Relaxed surfaces of Fe5SiB2 (I4/mcm)

Miller indices refer to the conventional cell with roughly a = 5.5 Å, c = 10.3 Å. A slab's termination, or an adsorbate's site, needn't be the most stable one. Unless it was free, the lattice is the bulk crystal's, which may come from another functional.

A (001) slab with OH added as an adsorbate (B16Fe40HOSi8, net moment 78.2 μB), relaxed in RPBE with the first 34 atoms held:
66
Lattice="7.8592 0 0 0 7.8592 0 0 0 24.5357" pbc="T T F"
Si 0 0 5.852
Si 3.93 0 5.852
Fe 1.965 0.564 7.021
Fe 5.894 7.296 7.021
Fe 4.495 1.961 7.067
Fe 7.294 1.961 7.067
Fe 1.965 3.333 7.062
Fe 5.894 4.527 7.062
Fe 0.565 5.899 7.067
Fe 3.365 5.899 7.067
Fe 0 0 8.435
Fe 3.93 0 8.435
B 5.894 1.05 8.374
B 1.044 1.966 8.39
B 2.885 1.966 8.39
B 5.894 2.893 8.382
Fe 0 3.93 8.409
Fe 3.93 3.93 8.409
B 1.965 4.966 8.382
B 4.974 5.893 8.39
B 6.815 5.893 8.39
B 1.965 6.809 8.374
Fe 1.965 0.644 9.845
Fe 5.894 7.216 9.845
Fe 4.588 1.969 9.856
Fe 7.201 1.969 9.856
Fe 1.965 3.27 9.86
Fe 5.894 4.589 9.86
Fe 0.658 5.89 9.856
Fe 3.272 5.89 9.856
Si 0 0 11.023
Si 3.93 0 11.023
Si 0 3.93 11.013
Si 3.93 3.93 11.013
Fe 5.893 0.656 12.176
Fe 0.658 1.958 12.177
Fe 3.273 1.952 12.182
Fe 5.899 3.28 12.188
Fe 1.961 4.576 12.189
Fe 4.589 5.906 12.18
Fe 7.204 5.9 12.178
Fe 1.967 7.201 12.175
Fe 3.932 3.929 13.549
B 4.978 1.962 13.647
B 6.813 1.964 13.646
Fe 0 3.929 13.598
B 1.048 5.893 13.647
B 2.882 5.896 13.645
Fe 0.001 7.858 13.624
Fe 3.93 7.858 13.643
B 1.969 1.033 13.661
B 1.962 2.874 13.651
B 5.899 4.983 13.651
B 5.892 6.825 13.661
Fe 5.896 0.603 14.976
Fe 0.564 1.967 14.966
Fe 3.374 2.006 14.961
Fe 5.867 3.386 15.005
Fe 1.996 4.47 14.998
Fe 4.486 5.853 14.959
Fe 7.295 5.89 14.967
Fe 1.966 7.256 14.977
Si 0.009 3.932 16.172
Si 3.917 3.934 16.288
O 3.887 3.934 17.966
H 4.731 3.714 18.39
